Relaxed structures: Pnma SrNbO3(010) on Fm-3m Au(100)

1 cell of SrNbO3(010) on 4 of Au(100), with [001] along [011]; the film is strained by +2.5% and +2.3% in the plane and −1.2% along its normal. The learned potential PET-MAD placed the film on the substrate, for up to three pairs of terminations. DFT then relaxed up to 6 Å on each side of the interface, with the rest of the substrate held and the rest of the film rigid, and the same atoms of each slab alone.

The interface (24 Au, 6 Nb, 18 O and 6 Sr atoms), relaxed in r2SCAN+rVV10:
54
Lattice="5.8147 0 0 0 5.8147 0 0 0 38.4" pbc="T T F"
Au 1.456 1.448 7.669
Au 4.364 1.448 7.669
Au 1.456 4.355 7.669
Au 4.364 4.355 7.669
Au 0.001 2.9 9.706
Au 2.908 2.9 9.706
Au 0.001 5.807 9.706
Au 2.908 5.807 9.706
Au 1.46 1.457 11.774
Au 4.368 1.457 11.774
Au 1.46 4.364 11.774
Au 4.368 4.364 11.774
Au 0.01 0.011 13.821
Au 2.915 0.011 13.822
Au 0.007 2.919 13.821
Au 2.918 2.918 13.822
Au 1.454 1.473 15.856
Au 4.383 1.466 15.857
Au 1.453 4.374 15.857
Au 4.383 4.381 15.856
Au 2.913 0.018 17.899
Au 2.926 2.926 17.897
Au 0.025 0.022 17.987
Au 0 2.929 17.987
Sr 1.509 1.547 20.552
Sr 4.341 4.459 20.552
O 3.952 1.175 20.966
O 1.905 4.064 20.968
O 5.766 2.832 22.61
O 0.091 5.738 22.588
Nb 4.364 1.377 22.749
Nb 1.49 4.285 22.748
O 2.92 2.732 23.14
O 2.938 5.639 23.123
O 4.666 1.248 24.774
Sr 1.468 1.3 24.764
O 1.193 4.194 24.775
Sr 4.388 4.213 24.764
O 2.864 2.668 26.606
O 2.997 5.573 26.63
Nb 4.392 1.276 26.76
Nb 1.468 4.186 26.76
O 5.77 2.799 26.864
O 0.09 5.709 26.887
O 4.25 1.286 28.74
O 1.606 4.169 28.741
Sr 1.46 1.314 28.896
Sr 4.394 4.223 28.896
O 0.016 2.751 30.616
O 0.024 5.662 30.605
Nb 4.357 1.31 30.651
O 2.932 2.757 30.723
Nb 1.493 4.214 30.652
O 2.922 5.661 30.715

The strained slab of Pnma SrNbO3(010) alone (6 Nb, 18 O and 6 Sr atoms), relaxed in r2SCAN+rVV10:
30
Lattice="5.8147 0 0 0 5.8147 0 0 0 23.04" pbc="T T F"
O 4.093 1.515 6.601
O 1.768 3.984 6.6
Sr 1.595 1.405 6.837
Sr 4.266 4.09 6.837
O 0.027 5.657 8.243
Nb 4.403 1.279 8.491
O 0.019 2.75 8.453
Nb 1.457 4.208 8.491
O 2.936 5.648 8.609
O 2.923 2.74 8.814
O 4.619 1.219 10.485
O 1.244 4.297 10.485
Sr 1.489 1.268 10.589
Sr 4.372 4.168 10.591
O 2.867 2.687 12.343
O 3.001 5.591 12.368
Nb 4.395 1.295 12.497
Nb 1.472 4.204 12.497
O 5.774 2.817 12.601
O 0.093 5.728 12.624
O 4.254 1.304 14.477
O 1.609 4.187 14.478
Sr 1.463 1.333 14.633
Sr 4.397 4.241 14.634
O 0.027 5.681 16.342
Nb 4.361 1.328 16.389
O 0.019 2.77 16.354
Nb 1.497 4.232 16.39
O 2.936 2.776 16.46
O 2.925 5.679 16.452

The interface (24 Au, 6 Nb, 18 O and 6 Sr atoms), relaxed in r2SCAN+rVV10:
54
Lattice="5.8147 0 0 0 5.8147 0 0 0 35.84" pbc="T T F"
Au 1.456 1.448 6.524
Au 4.364 1.448 6.524
Au 1.456 4.355 6.524
Au 4.364 4.355 6.524
Au 0.001 2.9 8.561
Au 2.908 2.9 8.561
Au 0.001 5.807 8.561
Au 2.908 5.807 8.561
Au 1.46 1.457 10.629
Au 4.368 1.457 10.629
Au 1.46 4.364 10.629
Au 4.368 4.364 10.629
Au 0.012 0.001 12.672
Au 0.012 2.903 12.68
Au 2.917 2.908 12.672
Au 2.916 5.811 12.68
Au 1.475 1.451 14.719
Au 4.37 1.451 14.708
Au 1.462 4.357 14.717
Au 4.382 4.359 14.709
Au 0.007 0.002 16.827
Au 0.014 2.893 16.754
Au 2.939 2.908 16.827
Au 2.93 5.8 16.751
Nb 0.065 0.693 19.426
Nb 2.954 3.603 19.426
O 1.471 1.942 19.547
O 1.546 4.853 19.538
O 4.461 1.944 19.695
O 4.371 4.85 19.692
Sr 2.945 0.595 21.269
Sr 0.075 3.501 21.269
O 0.212 0.375 21.4
O 2.801 3.3 21.4
O 4.465 1.937 23.263
O 4.369 4.843 23.287
Nb 0.041 0.434 23.376
Nb 2.978 3.337 23.377
O 1.562 1.835 23.533
O 1.457 4.743 23.552
Sr 2.952 0.378 25.302
Sr 0.06 3.286 25.299
O 5.617 0.506 25.383
O 3.218 3.357 25.383
O 1.457 4.77 27.143
O 1.561 1.857 27.187
Nb 0.033 0.476 27.379
Nb 2.982 3.378 27.383
O 4.347 4.893 27.514
O 4.482 1.982 27.554
Sr 2.822 0.558 29.065
Sr 0.192 3.516 29.069
O 0.383 0.304 29.312
O 2.634 3.302 29.315

The strained slab of Pnma SrNbO3(010) alone (6 Nb, 18 O and 6 Sr atoms), relaxed in r2SCAN+rVV10:
30
Lattice="5.8147 0 0 0 5.8147 0 0 0 23.04" pbc="T T F"
O 1.51 1.897 6.568
O 1.513 4.803 6.553
Nb 0.081 0.444 6.651
O 4.421 1.897 6.694
Nb 2.941 3.355 6.651
O 4.417 4.804 6.683
Sr 2.976 0.45 8.367
Sr 0.043 3.356 8.367
O 0.201 0.417 8.548
O 2.825 3.353 8.549
O 4.466 1.93 10.392
O 4.378 4.836 10.422
Nb 0.052 0.429 10.526
Nb 2.977 3.334 10.528
O 1.558 1.841 10.665
O 1.472 4.75 10.688
Sr 0.066 3.278 12.447
Sr 2.958 0.369 12.45
O 5.623 0.498 12.531
O 3.224 3.348 12.532
O 1.567 1.849 14.335
O 1.463 4.761 14.292
Nb 0.039 0.468 14.527
Nb 2.988 3.37 14.532
O 4.489 1.974 14.703
O 4.353 4.884 14.662
Sr 2.828 0.549 16.214
Sr 0.199 3.508 16.217
O 0.389 0.295 16.461
O 2.64 3.294 16.464
